Relaxed point defects in InAlO3 (P63/mmc)

Each is one defect in a periodic cell, named by the atoms that it adds and removes. Nearby atoms may have rearranged, and its site needn't be the most stable one. Unless it was free, the lattice is the bulk crystal's, which may come from another functional.

One interstitial V atom (Al18In18O54V, charge +3, atomic moments summing to 1.8 μB), loosely relaxed in r2SCAN:
91
Lattice="9.7531 0 0 4.8765 8.4464 0 0 0 11.8731" pbc="T T T"
In 4.905 2.834 0.015
In 8.101 2.834 0.016
In 6.503 5.599 0.019
In 6.502 0.006 0.054
In 3.256 5.629 0.052
In 9.75 5.629 0.053
O 3.21 1.853 1.059
O 6.502 1.888 1.122
O 9.794 1.852 1.057
O 11.378 4.611 1.089
O 4.884 4.689 1.122
O 8.12 4.689 1.123
O 9.68 7.549 1.088
O 13.075 7.549 1.088
O 6.501 7.558 1.057
V 1.624 0.937 1.649
O 0.143 0.083 2.945
O 3.104 0.083 2.945
O 1.624 2.642 2.943
Al 11.378 4.701 2.942
O 9.759 5.635 2.939
O 12.994 5.635 2.939
Al 9.759 7.504 2.941
Al 12.994 7.503 2.941
O 11.376 8.436 2.937
Al 6.501 1.872 2.99
O 4.888 2.823 2.973
O 8.115 2.822 2.971
Al 4.872 4.695 2.99
Al 8.13 4.695 2.99
O 6.501 5.618 2.968
Al 3.362 1.941 3.161
Al 9.641 1.939 3.164
Al 6.5 7.381 3.166
O 6.502 1.88 4.849
O 11.378 4.624 4.784
O 4.88 4.693 4.85
O 8.123 4.692 4.85
O 9.695 7.543 4.784
O 13.061 7.542 4.784
O 3.267 1.887 4.938
O 9.736 1.888 4.94
O 6.501 7.488 4.942
In 9.759 5.636 5.896
In 12.998 5.636 5.897
In 11.379 8.441 5.899
In 4.891 2.825 6.014
In 8.114 2.825 6.017
In 11.379 2.827 6.015
In 6.503 5.615 6.022
In 8.138 8.442 6.012
In 14.619 8.442 6.012
O 4.889 0.917 7.04
O 8.117 0.916 7.041
O 3.238 3.779 7.04
O 6.502 3.754 7.047
O 9.77 3.78 7.04
O 4.849 6.574 7.041
O 8.158 6.574 7.041
O 11.38 6.571 6.97
O 1.627 0.939 7.082
Al 1.628 0.941 8.911
Al 4.92 0.951 8.89
Al 8.088 0.952 8.89
O 4.882 2.82 8.874
O 8.128 2.821 8.873
Al 3.282 3.787 8.889
Al 6.504 3.756 8.921
Al 9.726 3.788 8.89
O 6.505 5.63 8.871
O 9.78 5.648 8.907
O 12.983 5.647 8.906
Al 4.866 6.53 8.889
Al 8.143 6.53 8.89
Al 11.38 6.572 8.896
O 11.381 8.422 8.905
O 11.381 2.829 9.001
O 8.139 8.444 9.005
O 14.623 8.444 9.005
O 1.627 0.941 10.84
O 4.958 0.999 10.768
O 8.048 0.999 10.768
O 3.341 3.795 10.768
O 6.504 3.756 10.781
O 9.665 3.796 10.768
O 4.891 6.472 10.767
O 8.118 6.472 10.768
O 11.381 6.572 10.837
In 11.379 2.95 11.56
In 8.244 8.382 11.555
In 14.515 8.381 11.555

One interstitial V atom (Al18In18O54V, charge +1, atomic moments summing to 1.9 μB), loosely relaxed in r2SCAN:
91
Lattice="9.7531 0 0 4.8765 8.4464 0 0 0 11.8731" pbc="T T T"
In 6.511 0.002 0.027
In 4.882 2.819 0.017
In 8.106 2.828 0.001
In 3.255 5.638 0.014
In 6.501 5.603 0.013
In 9.748 5.627 0.052
O 3.223 1.86 1.106
O 6.497 1.886 1.115
O 4.873 4.684 1.115
O 8.112 4.68 1.119
O 11.392 4.655 1.086
O 9.721 7.538 1.086
O 13.028 7.517 1.082
O 9.732 2.062 1.212
O 6.643 7.403 1.207
V 1.552 0.895 1.727
O 0.064 0.037 2.944
Al 11.379 4.691 2.947
O 9.751 5.629 2.941
Al 9.75 7.509 2.948
Al 13.006 7.51 2.938
O 3.191 0.049 2.993
Al 6.481 1.871 2.99
O 1.64 2.741 2.989
O 4.883 2.819 2.979
O 8.052 2.84 3.043
Al 4.861 4.678 2.99
Al 8.119 4.689 2.988
O 6.485 5.554 3.03
O 13 5.63 2.967
O 11.376 8.443 2.956
Al 3.337 1.929 3.123
Al 9.627 1.987 3.119
Al 6.53 7.344 3.12
O 11.37 4.663 4.811
O 9.727 7.517 4.811
O 13.043 7.536 4.803
O 3.268 1.89 4.926
O 6.476 1.869 4.861
O 9.734 1.888 4.907
O 4.865 4.676 4.861
O 8.139 4.706 4.859
O 6.498 7.48 4.908
In 9.759 5.635 5.924
In 12.999 5.639 5.894
In 11.382 8.44 5.909
In 4.882 2.82 6.019
In 8.105 2.825 5.971
In 11.377 2.836 5.987
In 6.498 5.609 5.99
In 8.143 8.437 5.977
In 14.622 8.443 5.983
O 1.632 0.941 7.036
O 4.893 0.916 7.034
O 8.123 0.932 7.029
O 3.242 3.788 7.033
O 6.507 3.752 7.044
O 9.746 3.766 7.025
O 4.859 6.57 7.029
O 8.138 6.566 7.025
O 11.389 6.573 6.995
O 0.002 0.002 8.935
Al 4.909 0.937 8.89
Al 8.113 0.95 8.887
Al 1.647 0.951 8.863
O 4.876 2.816 8.866
O 8.127 2.822 8.885
O 11.377 2.854 8.907
Al 3.264 3.784 8.889
Al 6.502 3.754 8.915
Al 9.738 3.78 8.883
O 6.506 5.628 8.872
O 9.771 5.643 8.881
O 12.998 5.65 8.908
Al 8.142 6.545 8.884
Al 4.876 6.551 8.887
Al 11.383 6.573 8.9
O 8.159 8.427 8.915
O 11.392 8.435 8.899
O 1.704 0.988 10.697
O 4.931 0.975 10.763
O 8.083 0.982 10.763
O 3.307 3.779 10.761
O 6.491 3.751 10.775
O 9.698 3.787 10.758
O 4.898 6.507 10.762
O 8.123 6.502 10.759
O 11.365 6.566 10.799
In 14.591 8.421 11.638
In 11.372 2.901 11.664
In 8.197 8.4 11.656

One interstitial V atom (Al18In18O54V, charge +5), loosely relaxed in r2SCAN:
91
Lattice="9.7531 0 0 4.8765 8.4464 0 0 0 11.8731" pbc="T T T"
In 4.924 2.843 0.001
In 8.085 2.843 0.002
In 6.504 5.581 0.008
In 6.504 0.002 0.081
In 3.253 5.633 0.08
In 9.756 5.633 0.083
O 3.059 1.763 0.967
O 9.944 1.76 0.969
O 6.5 7.733 0.97
O 6.503 1.908 1.116
O 11.381 4.528 1.064
O 4.901 4.678 1.116
O 8.105 4.678 1.117
O 9.613 7.591 1.059
O 13.144 7.589 1.056
V 1.627 0.941 1.52
O 0.234 0.131 2.939
O 3.006 0.137 2.938
O 1.624 2.507 2.934
O 4.81 2.776 2.928
O 8.191 2.778 2.928
Al 11.38 4.733 2.901
O 9.773 5.649 2.881
O 12.985 5.65 2.883
O 6.502 5.702 2.926
Al 9.772 7.501 2.901
Al 12.992 7.503 2.901
O 11.38 8.421 2.881
Al 6.502 1.865 2.971
Al 4.865 4.698 2.971
Al 8.139 4.698 2.971
Al 3.319 1.91 3.324
Al 9.683 1.909 3.323
Al 6.5 7.428 3.323
O 11.38 4.573 4.722
O 9.655 7.568 4.728
O 13.102 7.567 4.731
O 6.503 1.893 4.81
O 4.891 4.686 4.81
O 8.116 4.686 4.811
O 3.251 1.876 5.045
O 9.753 1.876 5.045
O 6.503 7.506 5.045
In 9.764 5.638 5.833
In 12.997 5.637 5.832
In 11.38 8.438 5.835
In 4.902 2.83 6.023
In 8.106 2.831 6.024
In 6.504 5.605 6.028
In 11.38 2.847 6.09
In 8.156 8.431 6.091
In 14.604 8.431 6.091
O 11.382 6.569 6.912
O 4.931 0.913 7.031
O 8.078 0.913 7.031
O 3.254 3.815 7.029
O 6.504 3.754 7.036
O 9.755 3.816 7.03
O 4.827 6.539 7.031
O 8.182 6.54 7.031
O 1.628 0.94 7.113
O 4.89 2.824 8.848
O 8.123 2.825 8.847
O 6.506 5.623 8.844
Al 1.628 0.941 8.892
Al 4.954 0.963 8.863
Al 8.056 0.964 8.862
Al 3.31 3.809 8.861
Al 6.506 3.757 8.909
Al 9.701 3.809 8.862
O 9.793 5.654 8.912
O 12.971 5.654 8.913
Al 4.862 6.495 8.862
Al 8.149 6.495 8.863
Al 11.381 6.571 8.87
O 11.382 8.407 8.912
O 11.382 2.859 9.002
O 8.167 8.429 9.002
O 14.598 8.428 9.001
O 1.627 0.941 10.768
O 4.994 1.038 10.754
O 8.014 1.04 10.753
O 3.395 3.806 10.755
O 6.504 3.758 10.764
O 9.613 3.807 10.755
O 4.909 6.42 10.753
O 8.102 6.42 10.755
O 11.381 6.57 10.87
In 11.381 2.988 11.364
In 8.278 8.362 11.362
In 14.482 8.361 11.36

One interstitial V atom (Al18In18O54V, charge +2, atomic moments summing to 2.7 μB), loosely relaxed in r2SCAN:
91
Lattice="9.7531 0 0 4.8765 8.4464 0 0 0 11.8731" pbc="T T T"
In 6.503 0.004 0.034
In 4.897 2.828 0.004
In 8.108 2.829 0.006
In 3.254 5.63 0.03
In 6.503 5.608 0.009
In 9.751 5.631 0.03
O 3.26 1.882 1.105
O 6.501 1.886 1.11
O 9.742 1.881 1.102
O 11.378 4.641 1.082
O 4.881 4.688 1.11
O 8.123 4.689 1.111
O 6.5 7.497 1.102
O 9.706 7.534 1.082
O 13.051 7.534 1.082
V 1.625 0.938 1.78
Al 11.378 4.695 2.946
O 9.756 5.633 2.946
O 12.999 5.633 2.944
Al 9.754 7.507 2.946
Al 13.002 7.507 2.945
O 11.377 8.441 2.941
O 0.069 0.04 2.964
O 3.178 0.04 2.964
Al 6.501 1.873 2.984
O 1.624 2.733 2.961
O 4.909 2.835 2.989
O 8.092 2.834 2.987
Al 4.872 4.694 2.984
Al 8.13 4.694 2.983
O 6.501 5.591 2.984
Al 3.371 1.947 3.124
Al 9.631 1.946 3.124
Al 6.501 7.368 3.124
O 11.379 4.651 4.804
O 9.719 7.53 4.804
O 13.037 7.529 4.804
O 3.268 1.889 4.913
O 6.502 1.872 4.852
O 9.734 1.889 4.913
O 4.874 4.696 4.852
O 8.129 4.695 4.851
O 6.502 7.484 4.914
In 9.761 5.636 5.905
In 12.998 5.636 5.908
In 11.379 8.44 5.912
In 4.89 2.824 5.997
In 8.114 2.825 5.999
In 11.379 2.83 5.991
In 6.502 5.616 6.002
In 8.14 8.441 5.987
In 14.618 8.441 5.986
O 4.887 0.925 7.034
O 8.12 0.924 7.034
O 3.245 3.773 7.034
O 6.502 3.754 7.044
O 9.762 3.774 7.034
O 4.858 6.572 7.035
O 8.15 6.571 7.034
O 11.38 6.57 6.992
O 1.627 0.939 7.052
Al 1.628 0.941 8.89
Al 4.905 0.945 8.89
Al 8.104 0.946 8.89
O 4.881 2.82 8.882
O 8.129 2.82 8.881
Al 3.269 3.778 8.89
Al 6.504 3.757 8.914
Al 9.739 3.778 8.89
O 6.505 5.632 8.878
O 9.771 5.643 8.908
O 12.992 5.643 8.907
Al 4.87 6.547 8.89
Al 8.14 6.547 8.89
Al 11.381 6.572 8.899
O 11.381 8.433 8.903
O 11.381 2.83 8.953
O 8.14 8.444 8.956
O 14.622 8.444 8.957
O 1.628 0.942 10.774
O 4.926 0.978 10.769
O 8.08 0.979 10.768
O 3.308 3.777 10.769
O 6.503 3.756 10.777
O 9.698 3.778 10.768
O 4.889 6.509 10.768
O 8.119 6.509 10.768
O 11.38 6.573 10.813
In 14.558 8.405 11.648
In 11.379 2.9 11.654
In 8.2 8.405 11.65

One interstitial V atom (Al18In18O54V, charge +4, atomic moments summing to 0.9 μB), relaxed in r2SCAN:
91
Lattice="9.7531 0 0 4.8765 8.4464 0 0 0 11.8731" pbc="T T T"
In 4.906 2.834 0.005
In 8.1 2.837 0.002
In 6.506 5.593 0
In 6.504 0.001 0.062
In 3.252 5.633 0.06
In 9.758 5.633 0.06
O 3.099 1.79 0.981
O 9.909 1.792 0.987
O 6.506 7.685 0.996
O 6.505 1.902 1.11
O 11.38 4.557 1.065
O 4.899 4.685 1.11
O 8.11 4.684 1.111
O 9.638 7.576 1.06
O 13.12 7.575 1.057
V 1.617 0.923 1.606
O 1.624 2.568 2.95
O 4.841 2.796 2.936
O 8.166 2.795 2.937
Al 11.379 4.709 2.909
O 9.769 5.642 2.9
O 12.988 5.642 2.901
O 6.503 5.678 2.937
Al 9.761 7.505 2.909
Al 13 7.507 2.91
O 11.379 8.428 2.899
O 0.166 0.095 2.953
O 3.063 0.106 2.952
Al 6.503 1.867 2.97
Al 4.868 4.7 2.97
Al 8.138 4.7 2.97
Al 3.339 1.921 3.269
Al 9.663 1.916 3.28
Al 6.497 7.413 3.288
O 11.379 4.593 4.744
O 9.674 7.554 4.749
O 6.504 1.89 4.817
O 4.889 4.689 4.817
O 8.117 4.688 4.818
O 13.079 7.552 4.754
O 3.26 1.88 5.006
O 9.745 1.877 5.014
O 6.5 7.503 5.018
In 9.765 5.637 5.848
In 12.995 5.636 5.848
In 11.379 8.437 5.849
In 4.9 2.83 6.015
In 8.107 2.83 6.02
In 6.504 5.607 6.024
In 11.381 2.843 6.061
In 8.156 8.434 6.064
In 14.602 8.432 6.069
O 11.38 6.569 6.931
O 4.922 0.919 7.025
O 8.085 0.918 7.028
O 3.253 3.804 7.025
O 6.503 3.755 7.037
O 9.757 3.804 7.027
O 4.836 6.544 7.028
O 8.173 6.547 7.028
O 1.628 0.94 7.088
O 4.887 2.824 8.849
O 8.125 2.824 8.849
O 6.507 5.626 8.849
Al 1.629 0.941 8.874
Al 4.943 0.957 8.864
Al 8.068 0.957 8.865
Al 3.298 3.803 8.866
Al 6.505 3.756 8.912
Al 9.715 3.802 8.867
O 9.787 5.651 8.904
O 12.976 5.652 8.903
Al 4.862 6.51 8.866
Al 8.15 6.512 8.867
Al 11.381 6.571 8.873
O 11.382 8.412 8.9
O 11.384 2.859 8.978
O 8.17 8.43 8.977
O 14.595 8.428 8.975
O 1.625 0.934 10.715
O 4.983 1.023 10.748
O 8.029 1.025 10.748
O 3.372 3.803 10.75
O 6.504 3.754 10.768
O 9.641 3.8 10.752
O 4.903 6.446 10.75
O 8.109 6.45 10.752
O 11.382 6.572 10.844
In 11.385 2.941 11.433
In 8.248 8.39 11.425
In 14.512 8.384 11.419
